Relaxed surfaces of Ir2Al3 (Immm)

Miller indices refer to the conventional cell with roughly a = 2.9 Å, b = 3.4 Å, c = 13.9 Å. A slab's termination, or an adsorbate's site, needn't be the most stable one. Unless it was free, the lattice is the bulk crystal's, which may come from another functional.

A (110) slab (12 Al and 8 Ir atoms), relaxed in RPBE:
20
Lattice="4.5721 0 0 -2.2861 6.9687 0 0 0 21.086" pbc="T T F"
Al 0.56 2.748 7.029
Al 2.846 4.221 7.029
Al 0.56 0 7.14
Ir 2.846 1.494 7.313
Ir 0.56 5.474 7.313
Al 2.846 0 9.41
Al 2.846 2.764 9.397
Al 0.56 4.205 9.397
Ir 0.56 1.513 9.466
Ir -1.726 5.456 9.466
Ir 2.846 1.513 11.62
Ir 0.56 5.456 11.62
Al 0.56 0 11.676
Al 0.56 2.764 11.689
Al 2.846 4.205 11.689
Ir 0.56 1.494 13.773
Ir -1.726 5.474 13.773
Al 2.846 0 13.946
Al 2.846 2.748 14.057
Al 0.56 4.221 14.057

A (110) slab with C added as an adsorbate (24 Al, 1 C and 16 Ir atoms), relaxed in RPBE with the first 20 atoms held:
41
Lattice="2.2861 6.9687 0 -9.1443 0 0 0 0 21.086" pbc="T T F"
Al -4.012 2.748 5.779
Al 0.56 2.748 5.779
Al -6.298 4.221 5.779
Al -1.726 4.221 5.779
Al -8.584 0 5.89
Al -4.012 0 5.89
Ir -6.298 1.494 6.063
Ir -1.726 1.494 6.063
Ir -4.012 5.474 6.063
Ir 0.56 5.474 6.063
Al -6.298 2.764 8.147
Al -1.726 2.764 8.147
Al -4.012 4.205 8.147
Al 0.56 4.205 8.147
Al -6.298 0 8.16
Al -1.726 0 8.16
Ir -8.584 1.513 8.216
Ir -4.012 1.513 8.216
Ir -6.298 5.456 8.216
Ir -1.726 5.456 8.216
Al -8.492 -0.001 10.393
Ir -6.219 1.539 10.383
Ir -1.625 1.499 10.393
Al -3.925 2.786 10.41
Al 0.641 2.751 10.44
Al -1.622 4.19 10.39
Ir -3.933 5.441 10.373
Ir 0.666 5.46 10.41
Al -1.643 6.967 10.421
Al -6.233 4.211 10.468
Ir -3.919 1.575 12.505
Ir -1.623 5.367 12.5
Ir -8.27 1.449 12.597
Ir -6.003 5.564 12.606
Al -3.713 6.966 12.618
Al -1.56 2.736 12.731
Al 0.74 4.205 12.752
Al -6.104 2.793 12.886
Al -3.833 4.195 12.867
Al 0.223 6.957 12.88
C -0.196 0.039 13.463

A (110) slab (24 Al and 16 Ir atoms), relaxed in RPBE with the first 20 atoms held:
40
Lattice="2.2861 6.9687 0 -9.1443 0 0 0 0 21.086" pbc="T T F"
Al -4.012 2.748 5.779
Al 0.56 2.748 5.779
Al -6.298 4.221 5.779
Al -1.726 4.221 5.779
Al -8.584 0 5.89
Al -4.012 0 5.89
Ir -6.298 1.494 6.063
Ir -1.726 1.494 6.063
Ir -4.012 5.474 6.063
Ir 0.56 5.474 6.063
Al -6.298 2.764 8.147
Al -1.726 2.764 8.147
Al -4.012 4.205 8.147
Al 0.56 4.205 8.147
Al -6.298 0 8.16
Al -1.726 0 8.16
Ir -8.584 1.513 8.216
Ir -4.012 1.513 8.216
Ir -6.298 5.456 8.216
Ir -1.726 5.456 8.216
Al -8.577 0 10.426
Al -4.003 0 10.427
Ir -6.287 1.515 10.374
Ir -1.715 1.516 10.372
Al -4.005 2.763 10.44
Al 0.568 2.763 10.441
Al -6.291 4.205 10.441
Al -1.717 4.205 10.44
Ir -4.003 5.454 10.374
Ir 0.569 5.452 10.372
Ir -8.559 1.494 12.524
Ir -3.987 1.495 12.524
Ir -6.276 5.476 12.524
Ir -1.705 5.473 12.524
Al -6.273 0 12.694
Al -1.7 0 12.691
Al -1.704 2.744 12.807
Al -6.274 2.75 12.813
Al -3.986 4.223 12.809
Al 0.582 4.222 12.81

A (110) slab with CH3 added as an adsorbate (24 Al, 1 C, 3 H and 16 Ir atoms), relaxed in RPBE with the first 20 atoms held:
44
Lattice="2.2861 6.9687 0 -9.1443 0 0 0 0 21.086" pbc="T T F"
Al -4.012 2.748 5.779
Al 0.56 2.748 5.779
Al -6.298 4.221 5.779
Al -1.726 4.221 5.779
Al -8.584 0 5.89
Al -4.012 0 5.89
Ir -6.298 1.494 6.063
Ir -1.726 1.494 6.063
Ir -4.012 5.474 6.063
Ir 0.56 5.474 6.063
Al -6.298 2.764 8.147
Al -1.726 2.764 8.147
Al -4.012 4.205 8.147
Al 0.56 4.205 8.147
Al -6.298 0 8.16
Al -1.726 0 8.16
Ir -8.584 1.513 8.216
Ir -4.012 1.513 8.216
Ir -6.298 5.456 8.216
Ir -1.726 5.456 8.216
Ir -6.359 1.514 10.38
Ir -1.71 1.516 10.391
Al -4.04 2.763 10.442
Al -6.334 4.215 10.42
Al -1.749 4.208 10.436
Ir -4.052 5.451 10.361
Ir 0.526 5.459 10.372
Al -1.748 6.966 10.425
Al 0.538 2.774 10.453
Al -6.335 6.966 10.459
Ir -4.106 1.502 12.522
Ir -6.367 5.427 12.528
Ir -1.806 5.457 12.526
Al -4.046 6.93 12.601
Al -1.843 0.001 12.667
Ir 0.421 1.522 12.654
Al -6.373 2.764 12.752
Al -1.834 2.763 12.806
Al -4.093 4.218 12.835
Al 0.47 4.249 12.809
C -8.202 1.445 14.798
H -7.155 1.648 15.077
H -8.442 0.436 15.15
H 0.312 2.171 15.324
